Relaxed crystal structures

YScO2(O2) (Imma), relaxed in r2SCAN:
{"group": "Imma", "cell": {"a": 5.471, "b": 9.411, "c": 5.516}, "sites": [["Y", "4a", 0, 0, 0], ["Sc", "4e", 0, 0.25, 0.4355], ["O", "8g", 0.25, 0.1152, 0.25], ["O", "8g", 0.25, 0.6704, 0.25]]}

YScO2(O2) (P-1), relaxed in r2SCAN:
{"group": "P-1", "cell": {"a": 3.742, "b": 7.178, "c": 5.99, "alpha": 90.37, "beta": 95.81, "gamma": 61.03}, "sites": [["Y", "2i", 0.6095, 0.8388, 0.2648], ["Sc", "2i", 0.6455, 0.3458, 0.2797], ["O", "2i", 0.2846, 0.6632, 0.36], ["O", "2i", 0.2985, 0.192, 0.3499], ["O", "2i", 0.8338, 0.0469, 0.0737], ["O", "2i", 0.7952, 0.5385, 0.0349]]}

YScO2(O2) (P-1), relaxed in r2SCAN:
{"group": "P-1", "cell": {"a": 6.107, "b": 3.822, "c": 6.031, "alpha": 91.02, "beta": 87.84, "gamma": 88.93}, "sites": [["Y", "2i", 0.3338, 1.0128, 0.2664], ["Sc", "2i", 0.8428, 0.4806, 0.2801], ["O", "2i", 0.6943, 0.9694, 0.3521], ["O", "2i", 0.1701, 0.5268, 0.3666], ["O", "2i", 0.0448, 0.1688, 0.0337], ["O", "2i", 0.5643, 0.3655, 0.0564]]}

YScO2(O2) (P21/c), relaxed in r2SCAN:
{"group": "P2_1/a", "cell": {"a": 6.709, "b": 7.058, "c": 5.958, "beta": 95.22}, "sites": [["Y", "4e", 0.5743, 0.6254, 0.7681], ["Sc", "4e", 0.5693, 0.1252, 0.7775], ["O", "4e", 0.9025, 0.6165, 0.862], ["O", "4e", 0.8882, 0.134, 0.8471], ["O", "4e", 0.1507, 0.6153, 0.5372], ["O", "4e", 0.1551, 0.1356, 0.5533]]}

YScO2(O2) (P2/m), relaxed in r2SCAN:
{"group": "P2/m", "cell": {"a": 5.998, "b": 3.574, "c": 6.605, "beta": 96.51}, "sites": [["Y", "2m", 0.237, 0, 0.1882], ["Sc", "2n", 0.2173, 0.5, 0.6775], ["O", "2m", 0.15, 0, 0.8446], ["O", "2m", 0.432, 0, 0.5868], ["O", "2n", 0.1392, 0.5, 0.3629], ["O", "2n", 0.4666, 0.5, 0.1026]]}

YScO2(O2) (P-1), relaxed in r2SCAN:
{"group": "P-1", "cell": {"a": 3.792, "b": 7.06, "c": 5.959, "alpha": 90, "beta": 94.91, "gamma": 62.17}, "sites": [["Y", "2i", 0.6384, 0.594, 0.2668], ["Sc", "2i", 0.6455, 0.0869, 0.2798], ["O", "2i", 0.3023, 0.4129, 0.3499], ["O", "2i", 0.2788, 0.9425, 0.3589], ["O", "2i", 0.8103, 0.8128, 0.0441], ["O", "2i", 0.8079, 0.2831, 0.0546]]}

YScO2(O2) (P-1), relaxed in r2SCAN:
{"group": "P-1", "cell": {"a": 3.753, "b": 7.166, "c": 6.967, "alpha": 59.55, "beta": 80.62, "gamma": 60.88}, "sites": [["Y", "2i", 0.6225, 0.7071, 0.2627], ["Sc", "2i", 0.6385, 0.2007, 0.282], ["O", "2i", 0.3047, 0.479, 0.3595], ["O", "2i", 0.2784, 0.0204, 0.3521], ["O", "2i", 0.8308, 0.0112, 0.0708], ["O", "2i", 0.7948, 0.5225, 0.0347]]}

YScO2(O2) (C2/m), no spin, relaxed in r2SCAN:
{"group": "C2/m", "cell": {"a": 6.654, "b": 3.576, "c": 11.889, "beta": 96.41}, "sites": [["Y", "4i", 0.3141, 0, 0.1449], ["Sc", "4i", 0.6776, 0, 0.3727], ["O", "4i", 0.6447, 0, 0.1921], ["O", "4i", 0.3557, 0, 0.3374], ["O", "4i", 0.9076, 0, 0.0281], ["O", "4i", 0.096, 0, 0.4756]]}

YScO2(O2) (P-1), no spin, relaxed in r2SCAN:
{"group": "P-1", "cell": {"a": 3.738, "b": 14.39, "c": 5.985, "alpha": 90.13, "beta": 95.81, "gamma": 60.99}, "sites": [["Y", "2i", 0.6025, 0.7858, 0.261], ["Y", "2i", 0.6152, 0.0529, 0.2705], ["Sc", "2i", 0.6508, 0.3073, 0.283], ["Sc", "2i", 0.6393, 0.5401, 0.2737], ["O", "2i", 0.2797, 0.6974, 0.356], ["O", "2i", 0.3001, 0.9588, 0.3519], ["O", "2i", 0.3047, 0.23, 0.3539], ["O", "2i", 0.2843, 0.4687, 0.3558], ["O", "2i", 0.824, 0.8903, 0.0661], ["O", "2i", 0.8448, 0.1562, 0.0824], ["O", "2i", 0.8118, 0.4042, 0.0457], ["O", "2i", 0.7815, 0.638, 0.0296]]}

YScO2(O2) (P-1), relaxed in r2SCAN:
{"group": "P-1", "cell": {"a": 3.738, "b": 14.39, "c": 5.985, "alpha": 90.13, "beta": 95.82, "gamma": 60.99}, "sites": [["Y", "2i", 0.6025, 0.7858, 0.2609], ["Y", "2i", 0.6151, 0.0529, 0.2705], ["Sc", "2i", 0.6508, 0.3073, 0.283], ["Sc", "2i", 0.6392, 0.5401, 0.2737], ["O", "2i", 0.2796, 0.6974, 0.3559], ["O", "2i", 0.3, 0.9588, 0.3519], ["O", "2i", 0.3047, 0.23, 0.3539], ["O", "2i", 0.2843, 0.4686, 0.3558], ["O", "2i", 0.8239, 0.8904, 0.0661], ["O", "2i", 0.8449, 0.1561, 0.0823], ["O", "2i", 0.8119, 0.4042, 0.0457], ["O", "2i", 0.7815, 0.638, 0.0296]]}

YScO2(O2) (P2/c), relaxed in r2SCAN:
{"group": "P2/c", "cell": {"a": 5.979, "b": 7.153, "c": 6.589, "beta": 96.51}, "sites": [["Y", "4g", 0.2342, 0.1336, 0.4391], ["Sc", "4g", 0.2214, 0.3823, 0.9303], ["O", "4g", 0.143, 0.3908, 0.6119], ["O", "4g", 0.1488, 0.1398, 0.0967], ["O", "4g", 0.4304, 0.1352, 0.8354], ["O", "4g", 0.4623, 0.388, 0.3512]]}
